Relaxed structures from a DFT study of interstitial Zn at the Ga core of the 90° Shockley partial in GaAs (F-43m)

They can include metastable forms and reference structures, such as a clean host or a free molecule. Learned potentials proposed many of the starting structures, and made any amorphous part.

The defect in the dipole's cell (As288Ga288Zn, charge +1, net moment 1 μB), relaxed in r2SCAN:
577
Lattice="19.6274 -19.6999 0.0151 21.968 19.6999 -0.0305 0 0 16.0337" pbc="T T T"
As 20.414 -16.827 0.014
As 15.673 -13.54 0.018
As 22.607 -13.536 0.008
Ga 17.989 -12.715 0.017
As 10.98 -10.264 0.023
As 17.963 -10.253 0.011
Ga 20.28 -9.434 0.008
As 20.32 -6.975 0.006
Ga 15.703 -6.151 0.003
Ga 22.636 -6.15 0.001
Ga 29.482 -6.226 0.012
Ga 8.591 -6.136 0.014
As 29.518 -3.788 -0.004
As 36.204 -3.766 0.009
As 8.496 -3.673 0.008
As 22.762 -3.692 -0.003
Ga 3.798 -2.875 0.009
Ga 18.201 -2.87 0
As 3.42 -0.425 0.046
As 18.557 -0.426 -0.008
Ga 1.083 0.414 0.013
Ga 7.868 0.408 0.02
As 35.435 2.812 0.014
As 21.15 2.874 -0.006
As 14.36 3.027 -0.005
Ga 23.485 3.708 -0.01
Ga 37.739 3.698 0
Ga 16.664 3.768 0.006
As 30.603 6.097 0.026
As 16.711 6.196 0.006
As 23.587 6.162 -0.004
Ga 32.942 6.942 0.007
Ga 19.011 7.001 -0.001
Ga 25.919 6.97 -0.001
As 12.131 9.406 -0.012
As 19.021 9.443 0.002
As 25.948 9.432 -0.003
Ga 14.426 10.215 0.023
Ga 28.274 10.249 0.009
Ga 21.321 10.266 -0.006
As 21.276 12.718 -0.008
As 28.243 12.717 -0.007
Ga 16.674 13.493 -0.002
Ga 23.578 13.538 -0.012
As 23.466 15.992 -0.02
Ga 18.832 16.806 -0.011
Ga 30.597 3.608 0.073
As 14.396 12.649 0.063
Ga 31.804 -3.011 0.162
Ga 14.091 0.636 0.221
As 32.287 -0.66 0.562
Ga 11.8 0.565 1.089
Ga 12.177 -6.078 1.945
As 12.239 -3.584 1.855
As 28.754 -0.481 1.944
As 34.677 -0.525 1.911
Ga 24.339 0.424 1.928
As 10.92 2.948 1.909
Ga 8.685 7.025 1.941
As 16.972 -16.825 2.024
Ga 19.268 -15.989 2.021
As 19.162 -13.535 2.017
As 26.028 -13.488 1.99
Ga 14.466 -12.756 2.024
Ga 21.461 -12.711 2.011
As 14.465 -10.27 2.013
As 21.431 -10.258 2.009
As 28.302 -10.25 1.987
Ga 30.615 -9.498 1.999
Ga 9.817 -9.408 2.03
Ga 16.797 -9.44 2.018
Ga 23.729 -9.428 2.007
As 30.608 -7.077 2.001
As 16.84 -6.969 2.021
As 23.76 -6.98 2.005
As 9.827 -6.911 2.013
Ga 19.176 -6.155 2.013
Ga 26.066 -6.175 1.998
As 5.014 -3.677 2.024
As 19.309 -3.694 2.016
As 26.156 -3.722 1.994
Ga 21.648 -2.856 1.999
Ga 28.461 -2.937 1.998
Ga 35.104 -2.922 2.024
Ga 7.331 -2.816 2.047
Ga 14.692 -2.836 1.982
As 21.98 -0.409 1.983
Ga 4.571 0.437 2.029
Ga 17.556 0.42 2.027
Ga 39.276 0.419 1.989
As 4.21 2.883 1.997
As 17.731 2.876 2.006
As 24.644 2.871 1.983
Ga 34.168 3.547 2.025
Ga 20.039 3.709 2.002
Ga 27.02 3.661 1.99
Ga 6.451 3.781 1.955
Ga 13.24 3.793 2.009
As 27.092 6.133 1.996
As 34.102 6.058 2.004
As 13.251 6.216 2.006
As 20.133 6.161 2.002
Ga 29.442 6.932 2.037
Ga 15.567 6.981 2.011
Ga 22.445 6.99 2
As 15.572 9.416 2.023
As 22.473 9.447 2
As 29.462 9.422 2.012
Ga 17.866 10.246 2.006
Ga 24.789 10.268 1.999
As 17.824 12.692 2.005
As 24.758 12.729 1.995
Ga 20.111 13.526 1.997
Ga 27.074 13.558 1.998
As 20 15.976 1.988
Ga 22.278 16.814 1.983
As 21.968 19.271 1.987
Ga 32.888 -6.261 2.101
As 6.95 -0.355 2.139
As 15.267 -0.42 2.058
As 31.717 2.746 2.116
As 32.858 -3.835 2.185
Ga 31.026 0.359 2.358
Zn 10.018 0.871 2.988
As 11.908 -0.496 3.718
Ga 11.159 -2.874 3.938
Ga 27.64 0.398 3.903
Ga 35.823 0.4 3.89
As 20.427 -16.824 4.025
Ga 22.707 -15.983 4.024
As 15.68 -13.542 4.023
As 22.607 -13.536 4.018
Ga 17.995 -12.717 4.02
Ga 24.891 -12.705 4.012
As 10.98 -10.272 4.028
As 17.969 -10.258 4.017
As 24.858 -10.264 4.009
Ga 27.154 -9.47 3.997
Ga 13.303 -9.404 4.008
Ga 20.285 -9.439 4.014
As 20.325 -6.982 4.012
As 27.157 -7.041 4.001
As 13.324 -6.91 3.987
Ga 29.467 -6.327 4.002
Ga 22.637 -6.151 4.007
Ga 15.681 -6.123 4.022
Ga 8.666 -6.041 4.024
As 29.465 -3.917 3.985
As 36.237 -3.752 4.022
As 15.786 -3.651 4.032
As 22.757 -3.698 4.002
As 8.68 -3.52 4.019
Ga 3.782 -2.878 4.019
Ga 18.173 -2.851 4.017
Ga 25.073 -2.877 3.995
As 3.449 -0.42 4.014
As 25.341 -0.425 3.975
As 38.18 -0.428 3.986
Ga 1.123 0.422 4.004
Ga 14.187 0.44 4.046
Ga 20.89 0.426 4.02
As 28.154 2.821 4.017
As 35.435 2.844 4.019
As 14.312 2.89 3.992
As 21.162 2.876 4.003
As 7.517 3.072 4.018
Ga 16.62 3.707 4.009
Ga 23.498 3.705 3.992
Ga 37.751 3.699 3.994
Ga 9.797 3.895 3.986
As 16.687 6.152 4.013
As 23.6 6.166 3.998
As 9.837 6.297 3.958
Ga 32.942 6.931 4.01
Ga 12.146 7.037 4.01
Ga 18.992 6.975 4.005
Ga 25.932 6.983 3.997
As 19.012 9.423 4.006
As 12.132 9.456 4.008
As 25.969 9.454 3.999
Ga 14.442 10.216 4.032
Ga 21.312 10.256 4.004
Ga 28.3 10.287 4.008
As 21.272 12.709 4.001
As 28.3 12.775 3.998
Ga 16.689 13.504 4.016
Ga 23.572 13.532 3.998
As 23.456 15.987 3.99
Ga 18.861 16.819 3.996
As 18.54 -0.408 4.079
Ga 30.585 3.587 4.111
As 30.6 6.081 4.065
As 14.421 12.641 4.062
Ga 31.683 -3.04 4.196
Ga 7.937 0.677 4.21
As 31.18 -0.637 4.705
Ga 10.556 0.59 5.529
As 28.879 -0.621 5.743
As 34.829 -0.465 5.927
As 10.939 2.975 5.925
As 16.965 -16.825 6.034
Ga 19.266 -15.992 6.032
As 19.158 -13.537 6.028
As 26.029 -13.465 6.04
Ga 14.506 -12.71 6.024
Ga 21.46 -12.715 6.027
As 21.428 -10.261 6.021
As 14.483 -10.24 6.011
As 28.306 -10.237 6.008
Ga 30.613 -9.47 6.03
Ga 9.816 -9.412 6.031
Ga 16.812 -9.429 6.019
Ga 23.726 -9.434 6.014
As 16.853 -6.967 6.013
As 23.754 -6.987 6.012
As 30.608 -7.045 6.03
As 9.825 -6.916 6.03
Ga 19.186 -6.154 6.014
Ga 26.061 -6.197 6.008
Ga 12.176 -6.093 6.019
As 26.135 -3.753 6.004
As 5.006 -3.693 6.016
As 19.317 -3.698 6.01
As 12.242 -3.601 6.023
Ga 28.438 -3.02 5.969
Ga 21.654 -2.862 6.008
Ga 35.091 -2.928 6.014
Ga 7.322 -2.838 6.01
As 21.986 -0.416 6.017
Ga 4.504 0.436 6.027
Ga 24.303 0.439 5.994
Ga 39.312 0.424 5.976
As 4.214 2.89 6.019
As 17.708 2.87 6.019
As 24.625 2.883 6.005
Ga 13.252 3.746 6.001
Ga 20.03 3.698 6.006
Ga 26.985 3.695 5.993
Ga 34.247 3.683 6.038
As 34.154 6.148 6.017
As 13.261 6.183 5.998
As 20.127 6.155 6.009
As 27.079 6.156 6.009
Ga 8.692 7.036 5.991
Ga 15.566 6.976 6.02
Ga 22.443 6.981 6.003
Ga 29.426 6.959 6.04
As 15.576 9.413 6.033
As 22.472 9.439 6.006
As 29.456 9.439 6.019
Ga 17.873 10.234 6.012
Ga 24.789 10.258 6.004
As 17.839 12.676 6.008
As 24.755 12.719 6
Ga 20.12 13.529 6.008
Ga 27.071 13.545 5.998
As 20.015 15.982 6.001
Ga 22.294 16.822 6.001
As 22.023 19.284 5.996
Ga 32.905 -6.275 6.08
As 32.874 -3.845 6.142
Ga 14.655 -2.795 6.057
As 6.819 -0.393 6.068
Ga 17.356 0.425 6.077
As 31.919 2.813 6.133
Ga 6.449 3.809 6.061
As 14.956 -0.341 6.208
Ga 32.584 0.427 6.403
As 10.164 -0.43 7.712
Ga 10.825 -2.838 7.926
As 25.504 -0.421 7.928
Ga 27.899 0.412 7.868
Ga 35.934 0.38 7.906
As 20.428 -16.824 8.039
Ga 22.706 -15.987 8.042
As 15.677 -13.535 8.034
As 22.616 -13.531 8.031
Ga 17.994 -12.711 8.034
Ga 24.888 -12.655 8.035
As 10.979 -10.26 8.041
As 17.966 -10.25 8.028
As 24.872 -10.219 8.023
Ga 13.313 -9.433 8.021
Ga 20.283 -9.432 8.026
Ga 27.177 -9.422 8.014
As 13.357 -6.958 8.001
As 20.322 -6.974 8.024
As 27.201 -6.981 8.015
Ga 29.509 -6.196 8.028
Ga 8.592 -6.138 8.036
Ga 15.703 -6.149 8.02
Ga 22.639 -6.149 8.018
As 36.229 -3.789 8.006
As 8.503 -3.675 8.037
As 15.834 -3.689 8.016
As 22.765 -3.69 8.014
As 29.567 -3.743 8.015
Ga 3.816 -2.867 8.037
Ga 18.195 -2.87 8.017
Ga 25.087 -2.862 8.001
As 18.546 -0.426 8.022
As 38.239 -0.436 7.986
Ga 1.149 0.421 8.048
Ga 20.865 0.428 8.001
As 35.447 2.82 8.03
As 7.617 2.913 8.012
As 21.148 2.876 8.014
As 28.19 2.852 7.972
As 14.368 3.005 8.023
Ga 23.482 3.711 8.007
Ga 37.754 3.706 8.016
Ga 9.861 3.794 7.972
Ga 16.654 3.764 8.021
As 30.603 6.097 8.039
As 9.841 6.22 7.973
As 16.716 6.195 8.024
As 23.585 6.165 8.013
Ga 32.939 6.948 8.018
Ga 12.14 6.997 8.003
Ga 19.012 7.002 8.016
Ga 25.917 6.973 8.015
As 12.135 9.42 8.004
As 19.025 9.446 8.02
As 25.948 9.435 8.014
Ga 14.434 10.216 8.039
Ga 21.325 10.268 8.013
Ga 28.273 10.251 8.024
As 21.285 12.72 8.013
As 28.244 12.719 8.011
Ga 16.691 13.474 8.008
Ga 23.588 13.542 8.009
As 23.482 15.998 8.004
Ga 18.852 16.8 8.005
As 3.5 -0.41 8.078
Ga 7.887 0.449 8.086
Ga 30.598 3.609 8.082
As 14.406 12.65 8.074
Ga 31.881 -3.015 8.204
Ga 13.902 0.624 8.288
As 32.441 -0.627 8.698
Ga 11.665 0.615 9.337
As 34.713 -0.614 9.779
As 12.248 -3.582 9.882
As 28.778 -0.476 9.935
Ga 24.337 0.427 9.941
As 10.973 2.928 9.931
As 16.977 -16.821 10.041
Ga 19.275 -15.986 10.042
As 19.163 -13.533 10.035
As 26.038 -13.494 10.014
Ga 14.467 -12.754 10.039
Ga 21.463 -12.71 10.032
As 14.464 -10.27 10.032
As 21.433 -10.256 10.027
As 28.304 -10.253 10.009
Ga 30.614 -9.502 10.018
Ga 9.816 -9.402 10.048
Ga 16.796 -9.439 10.034
Ga 23.731 -9.423 10.029
As 30.605 -7.08 10.019
As 16.839 -6.969 10.037
As 23.765 -6.974 10.023
As 9.828 -6.906 10.036
Ga 19.175 -6.154 10.029
Ga 26.071 -6.17 10.017
Ga 12.177 -6.07 9.967
As 5.026 -3.676 10.048
As 19.307 -3.693 10.032
As 26.165 -3.716 10.007
Ga 35.106 -3.031 10.027
Ga 21.645 -2.855 10.014
Ga 28.472 -2.932 10.013
Ga 14.69 -2.813 9.997
As 21.98 -0.409 9.996
Ga 17.511 0.419 10.045
Ga 39.277 0.426 10.005
As 4.23 2.875 10.024
As 17.722 2.875 10.024
As 24.641 2.873 10
Ga 34.153 3.562 10.028
Ga 20.028 3.707 10.021
Ga 27.018 3.663 10.006
Ga 6.472 3.771 9.998
Ga 13.213 3.832 9.996
As 27.091 6.134 10.012
As 34.099 6.066 10.016
As 13.274 6.245 10.023
As 20.131 6.16 10.021
Ga 29.439 6.937 10.049
Ga 8.695 7.021 9.975
Ga 15.58 6.995 10.028
Ga 22.442 6.99 10.019
As 15.583 9.426 10.039
As 22.473 9.446 10.02
As 29.462 9.426 10.027
Ga 17.873 10.251 10.026
Ga 24.789 10.268 10.019
As 17.83 12.695 10.027
As 24.761 12.729 10.016
Ga 20.117 13.527 10.017
Ga 27.078 13.56 10.021
As 20.005 15.979 10.01
Ga 22.284 16.817 10.004
As 21.975 19.274 10
Ga 32.892 -6.302 10.121
Ga 7.341 -2.803 10.083
As 15.221 -0.401 10.071
Ga 4.646 0.43 10.085
As 31.706 2.764 10.136
As 32.855 -3.877 10.229
As 7.029 -0.344 10.211
Ga 31.031 0.381 10.412
As 11.769 -0.374 11.652
Ga 11.183 -2.764 11.933
As 38.074 -0.433 11.946
Ga 27.655 0.394 11.909
Ga 35.682 0.401 11.943
As 20.428 -16.826 12.043
Ga 22.711 -15.99 12.04
As 15.67 -13.55 12.039
As 22.608 -13.541 12.035
Ga 17.988 -12.722 12.036
Ga 24.894 -12.712 12.03
As 10.98 -10.269 12.045
As 17.965 -10.262 12.033
As 24.858 -10.27 12.028
Ga 27.154 -9.477 12.019
Ga 13.302 -9.399 12.027
Ga 20.281 -9.44 12.03
As 20.323 -6.983 12.027
As 27.154 -7.047 12.02
As 13.324 -6.907 12.005
Ga 29.465 -6.336 12.023
Ga 15.68 -6.119 12.037
Ga 22.635 -6.15 12.023
Ga 8.67 -6.016 12.044
As 29.457 -3.924 12.002
As 22.756 -3.696 12.015
As 15.782 -3.649 12.044
As 8.699 -3.503 12.046
Ga 3.778 -2.882 12.037
Ga 18.167 -2.851 12.033
Ga 25.072 -2.874 12.006
As 3.438 -0.426 12.026
As 25.351 -0.423 11.981
Ga 1.115 0.419 12.02
Ga 14.063 0.407 12.049
Ga 20.888 0.426 12.032
As 28.153 2.821 12.032
As 35.409 2.849 12.021
As 14.29 2.875 11.979
As 21.158 2.876 12.02
As 7.569 3.002 12.014
Ga 16.588 3.695 12.02
Ga 23.495 3.704 12.01
Ga 37.743 3.69 12.005
Ga 9.849 3.811 11.954
As 16.684 6.145 12.029
As 9.846 6.236 11.966
As 23.599 6.164 12.016
Ga 32.94 6.934 12.028
Ga 12.135 7.026 12.021
Ga 18.986 6.972 12.024
Ga 25.932 6.982 12.015
As 12.129 9.446 12.025
As 19.009 9.422 12.027
As 25.971 9.453 12.017
Ga 21.309 10.254 12.023
Ga 28.302 10.291 12.025
As 21.268 12.707 12.022
As 28.306 12.778 12.017
Ga 16.683 13.493 12.039
Ga 23.569 13.529 12.016
As 23.452 15.983 12.01
Ga 18.842 16.816 12.007
As 36.223 -3.759 12.061
As 18.541 -0.408 12.08
Ga 30.574 3.608 12.132
As 30.595 6.095 12.079
Ga 14.44 10.2 12.051
As 14.419 12.623 12.088
Ga 31.671 -3.051 12.228
Ga 8.057 0.614 12.29
As 31.147 -0.645 12.701
Ga 10.299 0.602 13.31
As 28.861 -0.635 13.763
As 10.94 2.913 13.931
As 16.947 -16.83 14.045
Ga 19.253 -15.999 14.042
As 19.149 -13.543 14.043
As 26.033 -13.499 14.046
Ga 14.502 -12.712 14.043
Ga 21.452 -12.72 14.038
As 21.422 -10.266 14.036
As 28.304 -10.266 14.022
As 14.482 -10.242 14.027
Ga 30.606 -9.486 14.045
Ga 9.817 -9.408 14.049
Ga 16.81 -9.43 14.035
Ga 23.721 -9.439 14.027
As 16.852 -6.968 14.028
As 23.747 -6.992 14.028
As 9.827 -6.911 14.045
Ga 19.185 -6.154 14.03
Ga 26.053 -6.203 14.023
Ga 12.172 -6.068 14.027
As 26.118 -3.759 14.016
As 4.995 -3.708 14.03
As 19.318 -3.698 14.024
As 12.23 -3.574 14.023
Ga 28.419 -3.037 13.988
Ga 21.655 -2.862 14.023
Ga 35.057 -2.923 14.05
Ga 7.297 -2.826 14.021
As 34.75 -0.465 13.994
As 21.994 -0.417 14.027
Ga 24.314 0.436 14.007
Ga 39.222 0.412 13.972
As 4.214 2.877 14.03
As 17.699 2.871 14.03
As 24.626 2.881 14.02
Ga 13.223 3.728 13.978
Ga 20.023 3.696 14.022
Ga 26.987 3.691 14.012
Ga 6.466 3.767 14.027
As 34.151 6.143 14.032
As 13.258 6.169 14.009
As 20.125 6.152 14.026
As 27.081 6.154 14.026
Ga 8.699 7 13.985
Ga 15.559 6.969 14.032
Ga 22.44 6.977 14.02
As 22.469 9.434 14.024
As 29.457 9.442 14.037
Ga 17.866 10.235 14.03
Ga 24.785 10.251 14.021
As 17.828 12.679 14.036
As 24.749 12.711 14.017
Ga 20.109 13.532 14.023
Ga 27.063 13.535 14.012
As 19.996 15.987 14.017
Ga 22.276 16.823 14.011
As 21.955 19.28 13.983
As 30.598 -7.062 14.051
Ga 32.893 -6.287 14.099
Ga 14.646 -2.806 14.072
As 6.739 -0.412 14.08
Ga 4.457 0.418 14.059
Ga 17.37 0.425 14.074
As 31.898 2.826 14.141
Ga 34.23 3.676 14.063
Ga 29.426 6.962 14.062
As 15.572 9.406 14.054
As 32.85 -3.863 14.168
As 14.98 -0.355 14.17
Ga 32.471 0.429 14.425
As 10.165 -0.416 15.628
Ga 10.81 -2.811 15.93
As 25.506 -0.424 15.947
Ga 27.905 0.406 15.897
Ga 9.812 3.767 15.91
Ga 22.695 -15.989 16.038
Ga 24.883 -12.672 16.031
As 24.863 -10.236 16.033
Ga 13.312 -9.43 16.036
Ga 27.166 -9.443 16.02
As 13.355 -6.952 16.008
As 27.181 -7.005 16.029
As 15.837 -3.691 16.029
Ga 25.084 -2.864 16.02
As 38.197 -0.435 16.009
Ga 20.877 0.426 16.013
Ga 35.868 0.352 16.017
As 28.192 2.848 15.991
As 7.585 2.88 16.017
As 9.837 6.196 15.989
Ga 12.135 6.98 16.008
